Relaxed point defects in LuGaO3 (P63cm)

Each is one defect in a periodic cell, named by the atoms that it adds and removes. Nearby atoms may have rearranged, and its site needn't be the most stable one. Unless it was free, the lattice is the bulk crystal's, which may come from another functional.

Zn in place of one Ga atom (Ga17Lu18O54Zn, charge -1), loosely relaxed in r2SCAN:
90
Lattice="8.9003 5.1386 0 0 10.2771 0 0 0 11.6142" pbc="T T T"
Lu 0.016 10.277 0.005
Lu 0 3.424 0.485
Lu 5.933 3.425 0.477
Lu 0 6.852 0.485
Lu 5.934 6.851 0.478
Lu 2.967 8.567 0.521
Lu 2.968 11.986 0.521
O 1.816 10.277 1.231
O 2.047 3.596 1.271
O 4.77 5.138 1.284
O 2.047 6.679 1.27
O 7.991 6.71 1.278
O 5.059 8.717 1.275
O 7.744 10.276 1.287
O 5.059 11.836 1.276
O 7.991 13.843 1.278
O 3.033 1.823 2.927
O 5.932 3.43 2.95
O 3.032 8.449 2.927
O 0.001 3.42 2.954
O 5.932 6.844 2.95
O 0.001 6.852 2.954
Ga 1.99 3.424 3.179
Ga 4.951 5.137 3.182
Ga 1.99 6.849 3.178
Ga 7.9 6.842 3.187
Ga 4.94 8.546 3.18
Zn 1.983 10.273 3.19
Ga 7.918 10.275 3.183
Ga 4.94 12.006 3.181
Ga 7.9 13.708 3.187
O 2.975 5.137 3.463
O 8.764 5.136 3.48
O 5.934 10.275 3.462
O 1.888 3.289 5.071
O 5.119 5.138 5.067
O 1.888 6.989 5.069
O 7.818 7.026 5.078
O 4.871 8.417 5.073
O 2.136 10.276 5.133
O 8.081 10.277 5.066
O 4.871 12.136 5.075
O 7.818 13.528 5.078
Lu 2.969 5.139 5.799
Lu 0.004 10.276 5.77
Lu 5.933 10.276 5.796
Lu 0.001 3.426 6.291
Lu 0.002 6.851 6.29
Lu 5.935 6.855 6.294
Lu 2.96 8.576 6.275
Lu 2.959 11.977 6.275
Lu 5.936 13.699 6.294
O 0.893 1.568 7.103
O 3.871 3.575 7.097
O 1.165 5.139 7.099
O 7.098 5.139 7.097
O 3.87 6.701 7.099
O 0.893 8.708 7.101
O 6.837 8.718 7.102
O 4.14 10.277 7.105
O 6.837 11.835 7.101
O -0.001 3.43 8.757
O -0.001 6.849 8.756
O 5.936 6.855 8.757
O 2.967 8.568 8.754
O 2.966 11.988 8.754
O 5.937 13.701 8.756
Ga 0.993 1.719 8.993
Ga 3.957 3.417 8.988
Ga 0.982 5.139 8.988
Ga 6.923 5.139 8.989
Ga 3.957 6.86 8.99
Ga 0.993 8.559 8.991
Ga 6.927 8.563 8.99
Ga 3.952 10.277 8.995
Ga 6.927 11.992 8.989
O 2.965 5.139 9.266
O 0.004 10.278 9.273
O 5.94 10.278 9.27
O 1.077 1.87 10.867
O 4.04 3.275 10.865
O 0.81 5.138 10.861
O 6.749 5.138 10.864
O 4.041 7 10.867
O 1.077 8.406 10.865
O 7.011 8.414 10.864
O 3.796 10.276 10.871
O 7.011 12.14 10.863
Lu 2.963 5.137 11.599
Lu 5.937 10.278 11.603

Zn in place of one Ga atom (Ga17Lu18O54Zn, charge +1), loosely relaxed in r2SCAN:
90
Lattice="8.9003 5.1386 0 0 10.2771 0 0 0 11.6142" pbc="T T T"
Lu 2.963 5.164 0.019
Lu 5.925 10.292 0.006
Lu 2.954 8.601 0.315
Lu 2.967 1.746 0.477
Lu 5.938 3.433 0.506
Lu -0.001 6.868 0.506
Lu 5.929 6.864 0.515
Lu 8.889 8.576 0.47
O 1.835 10.257 1.153
O 2.026 3.621 1.272
O 4.772 5.146 1.309
O 8.011 6.717 1.299
O 2.107 6.817 1.341
O 4.932 8.718 1.332
O 7.733 10.28 1.299
O 5.028 11.844 1.294
O 8.012 13.875 1.305
O 2.981 1.854 2.947
O 5.932 3.425 2.965
O 5.936 6.864 2.954
O 8.893 8.577 2.98
Zn 1.719 10.608 3.001
O 8.884 11.985 2.968
Ga 1.968 3.47 3.181
Ga 4.952 5.139 3.194
Ga 1.921 6.801 3.224
Ga 7.874 6.892 3.205
O 2.989 8.532 3.244
Ga 5.016 8.573 3.219
Ga 7.905 10.282 3.197
Ga 4.918 12.01 3.186
Ga 7.893 13.71 3.194
O 2.961 5.141 3.465
O 5.933 10.293 3.481
O 8.764 5.184 3.552
O 2.565 9.465 4.346
O 1.897 3.269 5.083
O 5.116 5.14 5.069
O 1.869 6.921 5.102
O 7.803 7.03 5.103
O 4.932 8.382 5.098
O 8.075 10.275 5.085
O 4.837 12.139 5.076
O 7.815 13.526 5.079
Lu 2.965 5.126 5.799
Lu 8.788 5.126 5.831
Lu 5.926 10.275 5.812
Lu 5.94 6.853 6.318
Lu 3.013 8.454 6.317
Lu 8.893 8.567 6.297
Lu 8.89 11.974 6.305
Lu 5.935 13.691 6.28
Lu 3.026 1.826 6.354
O 0.959 1.503 7.024
O 0.953 8.755 7.033
O 4.031 10.274 7.033
O 3.886 3.594 7.123
O 1.17 5.125 7.112
O 7.092 5.117 7.095
O 3.877 6.661 7.115
O 6.829 8.724 7.119
O 6.809 11.843 7.105
O 2.982 1.744 8.745
O 0.011 3.396 8.739
O 0.001 6.877 8.711
O 5.937 3.44 8.769
O 5.944 6.839 8.754
O 2.984 8.553 8.783
Ga 1.003 1.71 8.968
Ga 3.974 3.446 9.031
Ga 0.991 5.143 8.994
Ga 6.909 5.139 9.012
Ga 3.974 6.832 9.006
Ga 0.99 8.572 8.951
Ga 6.923 8.561 9
Ga 3.958 10.29 8.958
Ga 6.926 12.003 8.997
O 8.897 5.149 9.228
O 5.924 10.288 9.248
O 2.971 5.14 9.288
O 1.069 1.877 10.848
O 1.028 8.405 10.826
O 3.807 10.329 10.832
O 4.046 3.311 10.898
O 0.811 5.176 10.868
O 6.743 5.153 10.885
O 4.07 6.988 10.87
O 6.982 8.43 10.877
O 7.012 12.137 10.878
Lu 8.894 5.156 11.579

Zn in place of one Ga atom (Ga17Lu18O54Zn, charge +3), loosely relaxed in r2SCAN:
90
Lattice="8.9003 5.1386 0 0 10.2771 0 0 0 11.6142" pbc="T T T"
Lu 2.967 5.165 0.032
Lu 5.925 10.292 0.012
Lu 2.961 8.59 0.24
Lu 8.888 8.58 0.448
Lu 2.977 1.758 0.453
Lu 5.936 3.435 0.504
Lu 0.001 6.869 0.515
Lu 5.924 6.871 0.526
O 1.833 10.252 1.137
O 2.03 3.608 1.274
O 4.775 5.146 1.31
O 8.021 6.721 1.293
O 2.122 6.851 1.344
O 4.897 8.725 1.333
O 7.731 10.272 1.296
O 5.024 11.85 1.297
O 8.013 13.889 1.308
O 2.958 1.816 2.949
O 5.941 6.875 2.949
O 5.932 3.425 2.967
O 8.888 8.58 2.972
Zn 1.739 10.576 2.979
O 8.88 11.983 2.96
Ga 1.956 3.469 3.179
Ga 4.95 5.142 3.194
Ga 1.914 6.801 3.222
Ga 7.875 6.896 3.198
Ga 5.02 8.585 3.213
Ga 7.904 10.283 3.2
Ga 4.928 12.004 3.188
Ga 7.89 13.705 3.197
O 2.956 8.6 3.292
O 2.954 5.14 3.462
O 8.799 5.192 3.541
O 5.936 10.293 3.482
O 2.534 9.497 4.401
O 1.895 3.262 5.076
O 5.114 5.142 5.067
O 1.877 6.928 5.101
O 7.812 7.01 5.099
O 4.921 8.382 5.093
O 8.078 10.267 5.087
O 4.836 12.133 5.073
O 7.824 13.53 5.076
Lu 2.966 5.122 5.798
Lu 8.801 5.118 5.847
Lu 5.931 10.277 5.814
Lu 5.943 6.843 6.309
Lu 3.018 8.448 6.342
Lu 8.897 8.563 6.288
Lu 8.893 11.969 6.297
Lu 5.935 13.694 6.273
Lu 3.032 1.822 6.361
O 0.961 1.509 7.022
O 0.959 8.745 7.038
O 4.04 10.266 7.036
O 3.886 3.594 7.119
O 1.168 5.117 7.108
O 7.095 5.115 7.092
O 3.881 6.655 7.117
O 6.836 8.713 7.108
O 6.812 11.842 7.1
O 0.005 3.399 8.745
O 8.897 12.009 8.713
O 2.983 1.742 8.751
O 5.94 3.434 8.773
O 5.946 6.839 8.752
O 2.98 8.551 8.816
Ga 0.976 8.569 8.949
Ga 1 1.709 8.961
Ga 3.975 3.446 9.027
Ga 0.991 5.141 8.996
Ga 6.906 5.137 9.006
Ga 3.978 6.822 9.004
Ga 6.922 8.558 9.003
Ga 3.967 10.295 8.955
Ga 6.925 12 9.001
O 8.892 5.147 9.227
O 2.968 5.14 9.293
O 5.929 10.283 9.25
O 1.067 1.871 10.849
O 1.008 8.414 10.832
O 3.813 10.343 10.833
O 4.05 3.318 10.9
O 0.819 5.184 10.88
O 6.741 5.159 10.891
O 4.08 6.979 10.871
O 6.975 8.429 10.887
O 7.012 12.135 10.89
Lu 8.872 5.16 11.571

Zn in place of one Ga atom (Ga17Lu18O54Zn, atomic moments summing to 0.9 μB), loosely relaxed in r2SCAN:
90
Lattice="8.9003 5.1386 0 0 10.2771 0 0 0 11.6142" pbc="T T T"
Lu 2.974 1.724 0.493
Lu 5.933 3.428 0.48
Lu 5.933 6.854 0.481
Lu 2.974 8.555 0.495
Lu 8.898 8.567 0.476
Lu 8.899 11.99 0.477
O 2.054 3.587 1.276
O 4.772 5.14 1.284
O 2.054 6.693 1.277
O 7.995 6.708 1.28
O 5.044 8.717 1.281
O 1.805 10.277 1.262
O 7.74 10.279 1.282
O 5.043 11.842 1.279
O 7.995 13.849 1.28
O 2.998 1.774 2.925
O 5.932 3.428 2.948
O 5.932 6.849 2.949
O 2.998 8.505 2.929
O 8.898 8.564 2.948
O 8.898 11.991 2.949
Ga 1.975 3.427 3.178
Ga 4.948 5.139 3.181
Ga 1.975 6.851 3.179
Ga 7.903 6.855 3.182
Ga 4.944 8.557 3.181
Zn 1.978 10.276 3.179
Ga 7.915 10.278 3.18
Ga 4.944 11.999 3.18
Ga 7.903 13.701 3.182
O 2.966 5.139 3.46
O 8.822 5.138 3.474
O 5.933 10.277 3.46
O 1.89 3.285 5.064
O 5.112 5.14 5.063
O 1.889 6.996 5.064
O 7.82 7.014 5.069
O 4.863 8.42 5.066
O 2.145 10.278 5.087
O 8.08 10.279 5.063
O 4.861 12.138 5.065
O 7.82 13.545 5.069
Lu 2.965 5.141 5.797
Lu 8.889 5.14 5.787
Lu 5.933 10.278 5.798
Lu 2.969 1.722 6.284
Lu 5.933 3.426 6.287
Lu 5.932 6.855 6.287
Lu 2.97 8.556 6.284
Lu 8.898 8.567 6.286
Lu 8.899 11.991 6.286
O 0.904 1.562 7.09
O 3.868 3.575 7.093
O 1.16 5.141 7.095
O 7.093 5.141 7.091
O 3.868 6.703 7.095
O 0.906 8.719 7.088
O 6.835 8.716 7.097
O 4.119 10.279 7.091
O 6.835 11.84 7.096
O 2.966 1.715 8.756
O 0.003 3.423 8.757
O 5.932 3.43 8.755
O 0.002 6.861 8.756
O 5.932 6.852 8.756
O 2.967 8.567 8.756
Ga 0.993 1.715 8.989
Ga 3.957 3.422 8.989
Ga 0.985 5.141 8.985
Ga 6.919 5.141 8.985
Ga 3.958 6.858 8.991
Ga 0.994 8.566 8.988
Ga 6.923 8.563 8.987
Ga 3.945 10.279 8.991
Ga 6.923 11.997 8.987
O 0 0.002 9.266
O 2.968 5.141 9.266
O 5.926 10.281 9.266
O 1.078 1.854 10.873
O 4.04 3.28 10.868
O 0.816 5.141 10.861
O 6.753 5.14 10.867
O 4.041 7 10.871
O 1.079 8.426 10.872
O 7.006 8.418 10.864
O 3.78 10.278 10.876
O 7.008 12.14 10.865
Lu 2.965 5.141 11.602
Lu 8.89 5.14 11.606
Lu 5.934 10.279 11.602

Zn in place of one Ga atom (Ga17Lu18O54Zn, charge +2, atomic moments summing to 0.9 μB), loosely relaxed in r2SCAN:
90
Lattice="8.9003 5.1386 0 0 10.2771 0 0 0 11.6142" pbc="T T T"
Lu 2.962 5.168 0.022
Lu 5.924 10.295 0.007
Lu 2.962 8.592 0.277
Lu 2.972 1.761 0.45
Lu 5.937 3.436 0.508
Lu 5.927 6.869 0.521
Lu 8.884 8.582 0.456
Lu 8.896 12.009 0.509
O 1.827 10.258 1.147
O 2.028 3.613 1.273
O 4.771 5.15 1.307
O 8.019 6.718 1.295
O 2.112 6.836 1.341
O 4.914 8.724 1.332
O 7.73 10.28 1.298
O 5.016 11.849 1.295
O 8.017 13.89 1.308
O 2.957 1.823 2.944
O 5.939 6.87 2.95
O 5.929 3.426 2.964
O 8.887 8.581 2.974
Zn 1.727 10.596 2.991
O 8.879 11.987 2.963
Ga 1.955 3.473 3.177
Ga 4.949 5.141 3.191
Ga 1.912 6.796 3.221
Ga 7.872 6.899 3.199
Ga 5.027 8.579 3.215
Ga 7.903 10.286 3.198
Ga 4.925 12.006 3.184
Ga 7.888 13.705 3.195
O 2.976 8.559 3.264
O 2.955 5.139 3.461
O 8.793 5.192 3.546
O 5.932 10.296 3.482
O 2.557 9.474 4.354
O 1.895 3.261 5.073
O 5.112 5.144 5.065
O 1.872 6.93 5.097
O 7.808 7.017 5.097
O 4.923 8.385 5.094
O 8.076 10.275 5.084
O 4.828 12.137 5.07
O 7.819 13.537 5.076
Lu 2.962 5.127 5.794
Lu 8.79 5.125 5.85
Lu 5.928 10.278 5.813
Lu 5.937 6.849 6.313
Lu 3.014 8.45 6.331
Lu 8.892 8.571 6.293
Lu 8.892 11.976 6.302
Lu 5.931 13.696 6.276
Lu 3.025 1.826 6.364
O 0.956 1.511 7.023
O 0.957 8.755 7.033
O 4.032 10.271 7.031
O 3.882 3.597 7.12
O 1.167 5.123 7.11
O 7.089 5.121 7.093
O 3.875 6.661 7.114
O 6.832 8.719 7.113
O 6.811 11.845 7.102
O 2.98 1.747 8.749
O 0.006 3.401 8.743
O 0.001 6.882 8.715
O 5.935 3.441 8.769
O 5.941 6.843 8.754
O 2.98 8.554 8.797
Ga 0.985 8.577 8.949
Ga 0.999 1.713 8.965
Ga 3.973 3.451 9.028
Ga 0.989 5.146 8.995
Ga 6.902 5.14 9.007
Ga 3.973 6.831 9.003
Ga 6.92 8.564 9.003
Ga 3.958 10.295 8.955
Ga 6.923 12.007 9
O 8.891 5.15 9.225
O 5.921 10.289 9.248
O 2.968 5.146 9.29
O 1.063 1.871 10.849
O 1.022 8.422 10.833
O 3.803 10.335 10.833
O 4.048 3.32 10.897
O 0.814 5.183 10.874
O 6.742 5.161 10.886
O 4.071 6.989 10.871
O 6.976 8.432 10.882
O 7.012 12.139 10.884
Lu 8.871 5.16 11.568

Ti in place of one Ga atom (Ga17Lu18O54Ti, charge +1), loosely relaxed in r2SCAN:
90
Lattice="8.9003 5.1386 0 0 10.2771 0 0 0 11.6142" pbc="T T T"
Lu 2.97 5.138 0
Lu 2.97 1.721 0.435
Lu 2.969 8.555 0.436
Lu 5.931 3.424 0.485
Lu 5.932 6.851 0.485
Lu 8.896 8.564 0.477
Lu 8.897 11.988 0.477
O 2.075 3.552 1.304
O 4.774 5.138 1.295
O 2.075 6.723 1.303
O 8.003 6.692 1.298
O 5.005 8.711 1.302
O 1.799 10.276 1.26
O 7.737 10.276 1.289
O 5.005 11.842 1.302
O 8.003 13.86 1.298
O 5.935 6.853 2.95
O 8.897 8.572 2.949
O 8.898 11.978 2.949
O 2.936 8.621 2.978
O 2.937 11.93 2.977
O 5.935 13.698 2.951
Ga 1.956 3.447 3.187
Ga 4.95 5.138 3.184
Ga 1.957 6.828 3.187
Ga 7.897 6.886 3.177
Ga 4.977 8.565 3.186
Ti 1.986 10.275 3.181
Ga 7.917 10.276 3.184
Ga 4.976 11.987 3.187
Ga 7.897 13.665 3.177
O 0.07 10.276 3.448
O 2.964 5.137 3.462
O 5.945 10.275 3.465
O 7.836 6.981 5.048
O 7.838 13.572 5.048
O 1.901 3.268 5.055
O 5.114 5.139 5.059
O 1.901 7.009 5.054
O 4.85 8.417 5.053
O 2.156 10.277 5.076
O 8.087 10.277 5.064
O 4.85 12.136 5.054
Lu 2.97 5.138 5.801
Lu 8.891 5.138 5.823
Lu 5.939 10.276 5.806
Lu 2.978 1.728 6.319
Lu 0.002 3.428 6.291
Lu 5.936 3.428 6.283
Lu 0.002 6.847 6.29
Lu 5.936 6.848 6.284
Lu 2.979 8.548 6.318
O 0.908 1.565 7.091
O 3.876 3.579 7.094
O 1.164 5.138 7.093
O 7.093 5.138 7.09
O 3.875 6.698 7.096
O 0.909 8.711 7.09
O 6.839 8.706 7.089
O 4.128 10.277 7.093
O 6.839 11.847 7.089
O 2.97 1.717 8.765
O 0.001 3.428 8.76
O 5.935 3.428 8.757
O 5.935 6.85 8.758
O 0.001 6.85 8.759
O 2.97 8.562 8.766
Ga 0.989 1.719 8.987
Ga 3.962 3.428 8.99
Ga 0.988 5.139 8.992
Ga 6.913 5.139 8.988
Ga 3.962 6.85 8.992
Ga 0.989 8.559 8.986
Ga 6.925 8.559 8.99
Ga 3.958 10.278 8.987
Ga 6.925 11.996 8.99
O 2.971 5.14 9.272
O 8.896 5.139 9.257
O 5.937 10.278 9.267
O 1.065 1.857 10.869
O 4.041 3.283 10.873
O 0.827 5.137 10.88
O 6.744 5.138 10.872
O 4.042 6.993 10.874
O 1.064 8.418 10.868
O 7.001 8.417 10.877
O 3.79 10.277 10.868
O 7.002 12.137 10.877
Lu 8.876 5.138 11.578
Lu 5.936 10.277 11.611

Ti in place of one Ga atom (Ga17Lu18O54Ti, charge -1), loosely relaxed in r2SCAN:
90
Lattice="8.9003 5.1386 0 0 10.2771 0 0 0 11.6142" pbc="T T T"
Lu 2.957 5.135 0
Lu 5.94 6.839 0.48
Lu 2.987 8.548 0.475
Lu 8.894 8.547 0.46
Lu 8.889 11.959 0.496
Lu 5.946 13.689 0.515
Lu 2.979 1.722 0.566
O 7.714 10.216 1.239
O 2.019 3.607 1.26
O 4.772 5.133 1.292
O 2.048 6.714 1.282
O 7.993 6.697 1.269
O 5.068 8.7 1.253
O 1.795 10.254 1.322
O 5.079 11.815 1.276
O 8.015 13.84 1.271
O 3.071 1.894 2.912
O 3.128 8.524 2.924
O 8.81 11.833 2.93
O 5.942 6.855 2.955
O 8.898 8.561 2.955
O 5.986 13.714 2.957
Ga 2.013 3.458 3.176
Ga 4.944 5.124 3.188
Ga 7.888 6.912 3.192
Ga 1.861 6.982 3.191
Ga 5.01 8.566 3.182
Ti 1.759 9.88 3.194
Ga 7.882 10.213 3.179
Ga 4.956 12.046 3.18
Ga 8.079 13.664 3.189
O 2.953 5.182 3.458
O 8.785 5.26 3.497
O 5.94 10.269 3.463
O 2.12 10.225 5.04
O 1.875 3.286 5.073
O 5.109 5.135 5.071
O 1.886 6.99 5.099
O 7.793 7.035 5.104
O 4.861 8.41 5.088
O 8.063 10.249 5.099
O 4.874 12.122 5.078
O 7.834 13.545 5.084
Lu 2.955 5.135 5.773
Lu 8.869 5.147 5.812
Lu 5.927 10.268 5.8
Lu 2.961 1.711 6.253
Lu 5.922 6.849 6.297
Lu 2.96 8.549 6.319
Lu 8.895 8.561 6.301
Lu 8.891 11.983 6.29
Lu 5.926 13.692 6.277
O 0.911 1.547 7.096
O 3.859 3.559 7.094
O 1.166 5.136 7.105
O 7.084 5.128 7.102
O 3.853 6.687 7.105
O 0.895 8.718 7.111
O 6.822 8.711 7.119
O 4.105 10.278 7.096
O 6.824 11.835 7.106
O 2.966 1.713 8.753
O 0.006 3.409 8.76
O 5.922 3.422 8.757
O 5.921 6.831 8.756
O 2.971 8.556 8.766
O 8.894 11.985 8.753
Ga 1.003 1.708 8.998
Ga 3.953 3.41 9.001
Ga 0.985 5.133 8.989
Ga 6.905 5.126 8.995
Ga 3.954 6.838 8.995
Ga 6.917 8.547 8.988
Ga 0.985 8.551 8.996
Ga 3.937 10.284 8.999
Ga 6.918 11.992 8.993
O 2.97 5.127 9.275
O 8.89 5.138 9.266
O 5.916 10.276 9.264
O 7.003 8.385 10.842
O 1.098 1.832 10.88
O 4.038 3.264 10.891
O 0.813 5.138 10.856
O 6.751 5.12 10.872
O 4.041 6.992 10.872
O 1.079 8.409 10.867
O 3.761 10.284 10.882
O 7.013 12.14 10.863
Lu 5.932 10.266 11.585
Lu 8.897 15.403 11.592
